Relaxed structures: P42/mnm TaO2(110) on Pnma Ca3SiO(110)

4 cells of TaO2(110) on 1 of Ca3SiO(110), with [1-10] along [001]; the film is strained by +0.6% and −4.9% in the plane and +0.2% along its normal. The learned potential PET-MAD placed the film on the substrate, for up to three pairs of terminations. DFT then relaxed up to 6 Å on each side of the interface, with the rest of the substrate held and the rest of the film rigid, and the same atoms of each slab alone.

The interface (54 Ca, 82 O, 18 Si and 32 Ta atoms), relaxed in r2SCAN+rVV10:
186
Lattice="6.652 0 0 0 11.4833 0 0 0 51.84" pbc="T T F"
Ca 2.933 7.651 6.735
Si 6.509 7.644 6.828
Ca 5.398 10.337 6.751
Ca 5.399 5.028 6.937
O 3.45 5.813 7.992
O 6.632 11.402 8.121
Ca 1.701 1.021 8.886
Ca 1.383 6.289 9.147
Ca 0.448 9.506 9.244
Si 3.445 9.744 9.28
Si 6.556 3.702 9.423
Ca 3.509 3.983 9.44
Ca 4.792 7.083 9.389
Ca 5.17 0.861 9.504
O 3.299 1.93 10.561
O 0.043 7.637 10.677
Ca 1.576 2.887 11.838
Ca 3.07 11.461 11.907
Si 3.321 5.705 12.008
Ca 6.436 5.733 11.988
Ca 1.832 8.356 11.971
Ca 5.192 8.861 12
Si 0.027 0.028 12.089
Ca 4.945 2.76 12.1
O 0 3.819 13.328
O 3.326 9.56 13.328
Ca 1.707 4.877 14.556
Ca 4.945 10.67 14.628
Ca 0.218 1.904 14.679
Si 3.329 1.915 14.695
Si 0.003 7.638 14.668
Ca 3.544 7.649 14.684
Ca 1.619 10.366 14.735
Ca 5.033 4.675 14.807
O 3.326 5.734 16.035
O 0 11.476 16.035
Ca 5.033 1.102 17.335
Ca 1.619 6.793 17.263
Ca 1.707 0.798 17.442
Ca 3.108 3.819 17.386
Si 6.649 3.83 17.402
Si 3.323 9.553 17.375
Ca 6.434 9.564 17.391
Ca 4.945 6.591 17.514
O 3.326 1.907 18.742
O 0 7.649 18.742
Ca 4.945 3.017 20.042
Ca 1.707 8.708 19.97
Ca 1.619 2.713 20.149
Ca 0.218 5.734 20.093
Si 3.329 5.745 20.109
Si 0.003 11.468 20.082
Ca 3.544 11.479 20.098
Ca 5.033 8.506 20.221
O 0 3.823 21.449
O 3.326 9.564 21.449
Ca 5.033 4.933 22.749
Ca 1.619 10.623 22.677
Si 3.323 1.9 22.789
Ca 6.434 1.911 22.805
Ca 3.108 7.649 22.8
Si 6.649 7.66 22.816
Ca 1.707 4.628 22.856
Ca 4.945 10.421 22.928
O 3.326 5.738 24.156
O 0 11.479 24.156
Ca 1.806 0.983 25.331
Si 0.018 3.821 25.354
Si 3.337 9.58 25.434
Ca 1.512 6.465 25.503
Ca 4.849 6.884 25.5
Ca 0.157 9.569 25.473
Ca 5.16 1.037 25.759
Ca 3.561 3.836 25.751
O 6.606 7.632 26.834
O 3.238 1.841 26.854
Ca 1.278 2.771 28.003
Ca 1.833 8.406 28.016
Si 3.231 5.731 28.137
Si 0.172 11.404 28.092
Ca 3.317 11.425 28.121
Ca 6.258 5.632 28.211
Ca 5.204 8.909 28.245
O 3.276 9.474 29.313
O 0.089 3.906 29.517
Ca 4.872 2.923 30.043
Ca 1.695 4.923 30.655
Ca 3.728 7.658 30.673
Ca 1.658 10.368 30.687
Si 0.123 7.673 30.973
O 3.054 0.403 31.642
O 3.137 3.413 31.582
O 5.392 2 32.056
O 3.07 6.292 32.295
O 3.061 9.001 32.333
O 5.211 4.909 32.924
O 1.173 4.68 33.092
O 5.181 10.353 33.061
O 1.13 10.588 33.118
O 1.118 1.929 33.208
Ta 3.349 1.911 33.166
Ta 6.608 6.299 33.165
Ta 6.203 0.636 33.284
Ta 3.306 4.493 33.255
Ta 6.604 8.983 33.264
Ta 3.279 10.811 33.272
Ta 6.258 3.233 33.504
O 5.143 7.619 33.754
Ta 3.199 7.639 33.854
O 1.247 7.615 34.031
O 3.248 5.838 34.808
O 3.204 9.414 34.815
O 2.956 0.561 34.869
O 3.088 3.252 34.859
O 6.348 0.414 35.224
O 6.406 6.111 35.34
O 6.34 3.346 35.421
O 6.395 9.091 35.438
Ta 3.145 6.302 36.718
Ta 3.171 8.944 36.721
Ta 2.876 0.427 36.782
Ta 6.437 1.731 36.816
Ta 3.185 3.353 36.766
Ta 6.468 7.557 36.792
Ta 6.418 10.604 36.822
O 4.426 1.817 36.881
O 1.703 2.089 36.938
O 1.774 4.764 36.891
Ta 6.485 4.827 36.88
O 1.722 10.299 36.934
O 4.418 10.564 36.894
O 4.515 4.779 36.983
O 1.692 7.644 37.09
O 4.592 7.622 37.18
O 6.415 0.451 38.349
O 6.415 3.321 38.349
O 6.415 6.192 38.349
O 6.415 9.063 38.349
O 3.093 0.451 38.856
O 3.093 3.322 38.856
O 3.093 6.192 38.856
O 3.093 9.063 38.856
O 1.154 1.886 40.344
Ta 3.091 1.886 40.308
O 1.154 4.757 40.344
Ta 3.091 4.756 40.308
O 1.154 7.628 40.344
Ta 3.091 7.627 40.308
O 1.154 10.499 40.344
Ta 3.091 10.498 40.308
Ta 6.412 0.451 40.377
Ta 6.412 3.322 40.377
Ta 6.412 6.193 40.377
Ta 6.412 9.064 40.377
O 5.02 1.886 40.594
O 5.02 4.757 40.594
O 5.02 7.628 40.594
O 5.02 10.499 40.594
O 2.967 0.453 41.835
O 2.967 3.324 41.835
O 2.967 6.195 41.835
O 2.967 9.066 41.835
O 0.004 0.449 42.458
O 0.004 3.32 42.458
O 0.004 6.191 42.458
O 0.004 9.061 42.458
Ta 3.219 0.437 43.684
Ta 3.219 3.308 43.684
Ta 3.219 6.179 43.684
Ta 3.219 9.05 43.684
O 4.631 1.876 43.799
O 4.631 4.747 43.799
O 4.631 7.618 43.799
O 4.631 10.489 43.799
Ta 0.074 1.88 43.948
Ta 0.074 4.751 43.948
Ta 0.074 7.622 43.948
Ta 0.074 10.493 43.948
O 2.061 1.871 44.515
O 2.061 4.742 44.515
O 2.061 7.613 44.515
O 2.061 10.484 44.515
O 6.436 0.445 45.172
O 6.436 3.316 45.172
O 6.436 6.186 45.172
O 6.436 9.057 45.172

The strained slab of P42/mnm TaO2(110) alone (64 O and 32 Ta atoms), relaxed in r2SCAN+rVV10:
96
Lattice="6.652 0 0 0 11.4833 0 0 0 26.88" pbc="T T F"
O 3.115 0.334 6.79
O 3.091 3.37 6.814
O 2.98 6.253 6.83
O 2.95 8.94 6.82
O 5.378 7.561 6.991
O 1.182 1.819 7.672
O 5.166 1.85 7.73
O 5.191 4.559 7.761
O 5.184 10.685 7.802
Ta 3.186 1.843 7.858
Ta 3.192 4.912 8.02
Ta 3.185 10.282 8.008
O 1.138 4.754 8.216
O 0.96 7.604 8.233
Ta 3.676 7.598 8.218
Ta 6.197 8.957 8.16
O 1.126 10.474 8.211
Ta 6.543 3.214 8.288
Ta 6.198 6.255 8.307
Ta 6.521 0.513 8.441
O 3.146 0.49 9.501
O 3.151 3.218 9.521
O 3.036 6.186 9.658
O 3.035 9.017 9.662
O 6.306 3.333 10.146
O 6.251 9.147 10.123
O 6.314 0.488 10.303
O 6.284 6.184 10.276
Ta 3.044 0.502 11.483
Ta 3.052 3.194 11.5
O 1.673 4.693 11.593
O 4.382 4.72 11.643
Ta 3.019 6.24 11.616
Ta 2.984 8.944 11.618
O 1.658 10.539 11.597
Ta 6.347 2.039 11.736
Ta 6.356 4.715 11.745
Ta 6.337 7.793 11.654
Ta 6.344 10.412 11.743
O 4.368 10.486 11.661
O 1.609 1.815 11.837
O 4.448 1.805 11.936
O 1.559 7.512 11.894
O 4.444 7.569 11.901
O 6.34 0.445 13.207
O 6.34 3.316 13.207
O 6.34 6.186 13.207
O 6.34 9.057 13.207
O 3.018 0.445 13.714
O 3.018 3.316 13.714
O 3.018 6.187 13.714
O 3.018 9.057 13.714
Ta 6.337 0.445 15.235
O 1.079 1.88 15.202
Ta 3.016 1.88 15.166
Ta 6.337 3.316 15.235
O 1.079 4.751 15.202
Ta 3.016 4.75 15.166
Ta 6.337 6.187 15.235
O 1.079 7.622 15.202
Ta 3.016 7.621 15.166
Ta 6.337 9.058 15.235
O 1.079 10.493 15.202
Ta 3.016 10.492 15.166
O 4.946 1.88 15.453
O 4.946 4.751 15.453
O 4.946 7.622 15.453
O 4.946 10.493 15.453
O 2.893 0.448 16.693
O 2.893 3.318 16.693
O 2.893 6.189 16.693
O 2.893 9.06 16.693
O 6.581 0.443 17.316
O 6.581 3.314 17.316
O 6.581 6.185 17.316
O 6.581 9.056 17.316
Ta 3.144 0.431 18.542
Ta 3.144 3.302 18.542
Ta 3.144 6.173 18.542
Ta 3.144 9.044 18.542
O 4.556 1.871 18.657
O 4.556 4.741 18.657
O 4.556 7.612 18.657
O 4.556 10.483 18.657
Ta 6.651 1.874 18.806
Ta 6.651 4.745 18.806
Ta 6.651 7.616 18.806
Ta 6.651 10.487 18.806
O 1.986 1.865 19.373
O 1.986 4.736 19.373
O 1.986 7.607 19.373
O 1.986 10.478 19.373
O 6.361 0.439 20.03
O 6.361 3.31 20.03
O 6.361 6.18 20.03
O 6.361 9.051 20.03

The interface (54 Ca, 82 O, 18 Si and 32 Ta atoms), relaxed in r2SCAN+rVV10:
186
Lattice="6.652 0 0 0 11.4833 0 0 0 51.84" pbc="T T F"
Ca 6.238 1.861 6.72
Si 3.186 1.901 6.843
Ca 2.053 4.591 6.764
Ca 2.104 10.756 6.967
O 0.124 0.063 8.004
O 3.289 5.671 8.128
Ca 4.994 6.782 8.931
Ca 4.731 0.597 9.234
Ca 3.77 3.776 9.245
Si 0.106 4.017 9.27
Ca 1.466 1.346 9.364
Ca 1.819 6.603 9.503
Si 3.232 9.46 9.46
Ca 0.169 9.737 9.457
O 6.62 7.683 10.584
O 3.323 1.916 10.696
Ca 1.708 3.085 11.925
Ca 6.383 5.743 11.928
Ca 4.926 8.675 11.886
Ca 3.094 0.001 12.003
Si 6.611 0.015 12.035
Ca 4.945 2.76 12.115
Si 3.347 5.743 12.085
Ca 1.626 8.478 12.107
O 0 3.819 13.343
O 3.326 9.56 13.343
Ca 1.707 4.877 14.57
Ca 4.945 10.67 14.643
Ca 0.218 1.904 14.694
Si 3.329 1.915 14.71
Si 0.003 7.638 14.683
Ca 3.544 7.649 14.699
Ca 1.619 10.366 14.75
Ca 5.033 4.675 14.822
O 3.326 5.734 16.05
O 0 11.476 16.05
Ca 1.619 6.793 17.277
Ca 5.033 1.102 17.35
Ca 3.108 3.819 17.401
Si 6.649 3.83 17.417
Si 3.323 9.553 17.39
Ca 6.434 9.564 17.406
Ca 1.707 0.798 17.457
Ca 4.945 6.591 17.529
O 3.326 1.907 18.757
O 0 7.649 18.757
Ca 1.707 8.708 19.985
Ca 4.945 3.017 20.057
Ca 0.218 5.734 20.108
Si 3.329 5.745 20.124
Si 0.003 11.468 20.097
Ca 3.544 11.479 20.113
Ca 1.619 2.713 20.164
Ca 5.033 8.506 20.236
O 0 3.823 21.464
O 3.326 9.564 21.464
Ca 1.619 10.623 22.692
Si 3.323 1.9 22.804
Ca 6.434 1.911 22.82
Ca 5.033 4.933 22.764
Ca 3.108 7.649 22.815
Si 6.649 7.66 22.831
Ca 1.707 4.628 22.871
Ca 4.945 10.421 22.943
O 3.326 5.738 24.171
O 0 11.479 24.171
Si 0.025 3.84 25.44
Ca 5.096 6.751 25.387
Si 3.33 9.576 25.393
Ca 1.571 1.114 25.469
Ca 3.48 3.83 25.484
Ca 4.882 0.747 25.561
Ca 1.794 6.757 25.738
Ca 0.239 9.58 25.781
O 3.285 1.896 26.843
O 6.553 7.593 26.884
Ca 5.138 2.699 28.048
Ca 4.586 8.52 28.039
Si 3.486 5.662 28.099
Si 6.563 0.017 28.161
Ca 1.841 3.158 28.219
Ca 0.012 5.712 28.166
Ca 2.931 11.39 28.227
O 6.596 3.753 29.332
O 3.412 9.673 29.545
Ca 1.534 8.708 30.071
Ca 0.407 1.95 30.7
Ca 4.973 4.651 30.707
Ca 5.019 10.701 30.673
Si 3.445 1.96 30.992
O 6.45 9.184 31.6
O 6.372 6.17 31.656
O 2.059 7.773 32.081
O 6.388 0.576 32.315
O 6.375 3.288 32.355
O 1.879 10.674 32.94
O 1.845 4.636 33.084
O 4.445 4.878 33.137
O 4.491 10.449 33.115
Ta 3.273 0.585 33.181
Ta 0.009 7.679 33.183
O 4.435 7.697 33.227
Ta 3.271 3.268 33.279
Ta 6.594 5.097 33.292
Ta 2.865 6.402 33.302
Ta 6.623 10.264 33.274
Ta 2.929 9.004 33.525
O 1.81 1.905 33.769
Ta 6.517 1.926 33.88
O 4.564 1.897 34.049
O 6.571 0.122 34.827
O 6.52 3.701 34.835
O 6.271 6.331 34.889
O 6.408 9.021 34.878
O 3.017 6.201 35.242
O 3.071 0.398 35.36
O 3.007 9.111 35.441
O 3.069 3.379 35.455
Ta 6.467 0.589 36.738
Ta 6.497 3.226 36.741
Ta 3.14 1.846 36.81
Ta 3.09 4.89 36.841
Ta 6.193 6.202 36.802
Ta 3.11 7.5 36.84
Ta 6.511 9.13 36.783
O 1.087 4.856 36.91
O 1.097 7.589 36.899
O 5.094 10.532 36.917
Ta 3.157 10.599 36.9
O 5.05 4.586 36.953
O 5.029 7.864 36.962
O 1.19 10.55 37.012
O 5.014 1.938 37.112
O 1.267 1.907 37.202
O 3.085 0.48 38.37
O 3.085 3.351 38.37
O 3.085 6.221 38.37
O 3.085 9.092 38.37
O 6.415 0.48 38.876
O 6.415 3.351 38.876
O 6.415 6.222 38.876
O 6.415 9.093 38.876
Ta 6.412 1.915 40.328
Ta 6.412 4.786 40.328
Ta 6.412 7.656 40.328
Ta 6.412 10.527 40.328
Ta 3.082 0.48 40.397
O 4.476 1.915 40.364
Ta 3.082 3.351 40.397
O 4.476 4.786 40.364
Ta 3.082 6.222 40.397
O 4.476 7.657 40.364
Ta 3.082 9.093 40.397
O 4.476 10.528 40.364
O 1.69 1.916 40.615
O 1.69 4.786 40.615
O 1.69 7.657 40.615
O 1.69 10.528 40.615
O 6.289 0.483 41.855
O 6.289 3.353 41.855
O 6.289 6.224 41.855
O 6.289 9.095 41.855
O 3.326 0.478 42.478
O 3.326 3.349 42.478
O 3.326 6.22 42.478
O 3.326 9.091 42.478
Ta 6.541 0.467 43.704
Ta 6.541 3.337 43.704
Ta 6.541 6.208 43.704
Ta 6.541 9.079 43.704
O 1.3 1.906 43.819
O 1.3 4.777 43.819
O 1.3 7.647 43.819
O 1.3 10.518 43.819
Ta 3.395 1.909 43.968
Ta 3.395 4.78 43.968
Ta 3.395 7.651 43.968
Ta 3.395 10.522 43.968
O 5.383 1.9 44.535
O 5.383 4.771 44.535
O 5.383 7.642 44.535
O 5.383 10.513 44.535
O 3.106 0.474 45.192
O 3.106 3.345 45.192
O 3.106 6.216 45.192
O 3.106 9.086 45.192

The slab of Pnma Ca3SiO(110) alone (54 Ca, 18 O and 18 Si atoms), relaxed in r2SCAN+rVV10:
90
Lattice="6.652 0 0 0 11.4833 0 0 0 38.4" pbc="T T F"
Ca 6.238 1.861 7.173
Ca 2.053 4.591 7.217
Si 3.186 1.901 7.295
Ca 2.104 10.756 7.419
O 0.124 0.063 8.456
O 3.289 5.671 8.581
Ca 4.994 6.782 9.383
Ca 4.731 0.597 9.687
Ca 3.77 3.776 9.698
Si 0.106 4.017 9.722
Ca 1.466 1.346 9.816
Si 3.232 9.46 9.912
Ca 0.169 9.737 9.91
Ca 1.819 6.603 9.955
O 6.62 7.683 11.037
O 3.323 1.916 11.149
Ca 4.926 8.675 12.338
Ca 1.708 3.085 12.377
Ca 6.383 5.743 12.381
Ca 3.094 0.001 12.456
Si 6.611 0.015 12.488
Si 3.347 5.743 12.537
Ca 4.945 2.76 12.568
Ca 1.626 8.478 12.559
O 0 3.819 13.795
O 3.326 9.56 13.795
Ca 1.707 4.877 15.023
Ca 0.218 1.904 15.146
Si 0.003 7.638 15.135
Ca 4.945 10.67 15.095
Si 3.329 1.915 15.162
Ca 3.544 7.649 15.151
Ca 1.619 10.366 15.202
Ca 5.033 4.675 15.275
O 3.326 5.734 16.502
O 0 11.476 16.502
Ca 1.619 6.793 17.73
Ca 5.033 1.102 17.803
Si 3.323 9.553 17.843
Ca 1.707 0.798 17.909
Ca 3.108 3.819 17.854
Si 6.649 3.83 17.869
Ca 6.434 9.564 17.858
Ca 4.945 6.591 17.982
O 3.326 1.907 19.209
O 0 7.649 19.209
Ca 1.707 8.708 20.437
Ca 4.945 3.017 20.51
Si 0.003 11.468 20.55
Ca 1.619 2.713 20.616
Ca 0.218 5.734 20.561
Si 3.329 5.745 20.576
Ca 3.544 11.479 20.565
Ca 5.033 8.506 20.689
O 0 3.823 21.917
O 3.326 9.564 21.917
Ca 1.619 10.623 23.144
Ca 5.033 4.933 23.217
Si 3.323 1.9 23.257
Ca 6.434 1.911 23.273
Ca 1.707 4.628 23.323
Ca 3.108 7.649 23.268
Si 6.649 7.66 23.284
Ca 4.945 10.421 23.396
O 3.326 5.738 24.624
O 0 11.479 24.624
Ca 5.043 6.834 25.842
Ca 1.567 1.166 25.92
Si 3.302 9.547 25.898
Ca 4.843 0.731 25.997
Si 0.024 3.841 25.953
Ca 3.538 3.828 25.965
Ca 0.262 9.585 26.035
Ca 1.73 6.66 26.074
O 3.29 1.925 27.287
O 0.034 7.633 27.393
Ca 4.826 8.718 28.448
Ca 6.484 5.569 28.508
Si 3.432 5.835 28.548
Ca 5.162 2.511 28.605
Ca 2.896 0.039 28.707
Si 6.527 11.324 28.7
Ca 1.904 3.224 28.806
Ca 1.669 8.528 28.991
O 3.363 9.636 29.827
O 6.503 3.765 29.976
Ca 4.552 4.542 31.04
Si 3.451 1.911 31.165
Ca 4.564 10.72 31.207
Ca 0.365 1.943 31.259

The interface (54 Ca, 82 O, 18 Si and 32 Ta atoms), relaxed in r2SCAN+rVV10:
186
Lattice="6.652 0 0 0 11.4833 0 0 0 51.84" pbc="T T F"
Si 3.314 1.906 6.735
Ca 2.184 4.585 6.663
Ca 6.296 1.978 6.813
Ca 4.345 10.701 6.969
O 6.353 0.02 7.987
O 3.296 5.637 8.13
Ca 1.757 0.983 9.049
Ca 4.987 6.734 8.986
Ca 3.722 3.723 9.234
Ca 0.248 9.638 9.244
Si 0.124 3.856 9.317
Ca 1.812 6.502 9.521
Si 3.33 9.512 9.482
Ca 5.059 0.787 9.657
O 0.019 7.655 10.569
O 3.331 1.882 10.711
Ca 1.633 2.977 11.841
Ca 5.002 8.704 11.898
Ca 6.41 5.728 11.96
Ca 3.059 11.475 12.046
Ca 4.945 2.76 12.137
Si 3.358 5.72 12.082
Ca 1.677 8.475 12.076
Si 0.006 11.464 12.082
O 0 3.819 13.365
O 3.326 9.56 13.365
Ca 1.707 4.877 14.592
Ca 0.218 1.904 14.716
Si 3.329 1.915 14.732
Si 0.003 7.638 14.705
Ca 3.544 7.649 14.721
Ca 4.945 10.67 14.665
Ca 5.033 4.675 14.844
Ca 1.619 10.366 14.772
O 3.326 5.734 16.072
O 0 11.476 16.072
Ca 1.619 6.793 17.3
Ca 5.033 1.102 17.372
Ca 3.108 3.819 17.423
Si 6.649 3.83 17.439
Si 3.323 9.553 17.412
Ca 6.434 9.564 17.428
Ca 1.707 0.798 17.479
Ca 4.945 6.591 17.551
O 3.326 1.907 18.779
O 0 7.649 18.779
Ca 1.707 8.708 20.007
Ca 4.945 3.017 20.079
Ca 0.218 5.734 20.13
Si 3.329 5.745 20.146
Si 0.003 11.468 20.119
Ca 3.544 11.479 20.135
Ca 1.619 2.713 20.186
Ca 5.033 8.506 20.258
O 0 3.823 21.486
O 3.326 9.564 21.486
Ca 1.619 10.623 22.714
Si 3.323 1.9 22.826
Ca 6.434 1.911 22.842
Ca 5.033 4.933 22.786
Ca 3.108 7.649 22.837
Ca 1.707 4.628 22.893
Si 6.649 7.66 22.853
Ca 4.945 10.421 22.965
O 3.326 5.738 24.193
O 0 11.479 24.193
Ca 1.748 0.957 25.39
Si 6.594 3.858 25.373
Ca 5.025 6.756 25.417
Si 3.306 9.614 25.397
Ca 3.535 3.823 25.482
Ca 5.024 0.861 25.704
Ca 1.663 6.679 25.792
Ca 0.239 9.572 25.797
O 3.309 1.93 26.884
O 6.447 7.593 26.941
Ca 1.462 3.039 27.743
Ca 4.566 8.632 27.938
Si 6.602 0.111 28.144
Si 3.245 5.737 28.165
Ca 4.838 2.978 28.414
Ca 2.991 11.48 28.441
Ca 6.356 5.833 28.459
O 0.175 3.801 29.334
O 3.59 9.665 29.646
Ca 1.859 8.414 30.108
Ca 0.247 1.909 30.628
Ca 1.906 4.642 30.615
Ca 5.328 10.548 30.709
Si 3.665 1.895 31.062
O 0.401 6.173 31.604
O 0.3 9.202 31.639
O 2.567 7.638 32.137
O 0.219 0.582 32.38
O 0.368 3.298 32.351
O 2.39 4.748 32.937
O 4.969 10.476 33.146
Ta 3.781 3.323 33.24
Ta 0.527 7.7 33.21
O 4.971 7.687 33.232
O 2.36 10.74 33.173
Ta 3.798 0.624 33.337
O 5.004 4.915 33.274
Ta 0.376 5.111 33.255
Ta 0.453 10.282 33.339
Ta 3.403 8.989 33.377
Ta 3.465 6.395 33.553
Ta 0.422 1.962 33.908
O 2.353 1.966 33.868
O 5.106 2.009 34.046
O 0.476 3.764 34.844
O 0.388 0.18 34.869
O 0.276 6.341 34.896
O 0.139 9.038 34.926
O 3.56 9.155 35.295
O 3.576 3.495 35.381
O 3.629 0.504 35.499
O 3.533 6.272 35.474
Ta 0.378 0.66 36.776
Ta 3.674 2.062 36.85
Ta 0.343 3.299 36.755
Ta 0.395 6.238 36.8
Ta 0.069 9.164 36.843
Ta 3.689 4.77 36.928
O 5.627 4.845 36.944
O 1.627 7.782 36.931
Ta 3.646 7.865 36.89
O 1.619 10.511 36.939
Ta 3.625 10.484 36.887
O 5.565 7.503 37.004
O 5.587 10.781 37
O 5.548 1.937 37.147
O 1.719 4.817 37.05
O 1.796 1.98 37.226
O 3.616 0.537 38.408
O 3.616 3.408 38.408
O 3.616 6.279 38.408
O 3.616 9.149 38.408
O 0.294 0.537 38.914
O 0.294 3.408 38.914
O 0.294 6.279 38.914
O 0.294 9.15 38.914
Ta 3.613 0.537 40.436
Ta 0.291 1.972 40.366
O 5.007 1.972 40.403
Ta 3.613 3.408 40.436
Ta 0.291 4.843 40.366
O 5.007 4.843 40.403
Ta 3.613 6.279 40.436
Ta 0.291 7.714 40.366
O 5.007 7.714 40.403
Ta 3.613 9.15 40.436
Ta 0.291 10.584 40.366
O 5.007 10.585 40.403
O 2.221 1.973 40.653
O 2.221 4.843 40.653
O 2.221 7.714 40.653
O 2.221 10.585 40.653
O 0.168 0.54 41.894
O 0.168 3.411 41.894
O 0.168 6.281 41.894
O 0.168 9.152 41.894
O 3.857 0.535 42.516
O 3.857 3.406 42.516
O 3.857 6.277 42.516
O 3.857 9.148 42.516
Ta 0.42 0.524 43.742
Ta 0.42 3.395 43.742
Ta 0.42 6.265 43.742
Ta 0.42 9.136 43.742
O 1.832 1.963 43.857
O 1.832 4.833 43.857
O 1.832 7.704 43.857
O 1.832 10.575 43.857
Ta 3.927 1.967 44.007
Ta 3.927 4.837 44.007
Ta 3.927 7.708 44.007
Ta 3.927 10.579 44.007
O 5.914 1.957 44.574
O 5.914 4.828 44.574
O 5.914 7.699 44.574
O 5.914 10.57 44.574
O 3.637 0.531 45.23
O 3.637 3.402 45.23
O 3.637 6.273 45.23
O 3.637 9.143 45.23
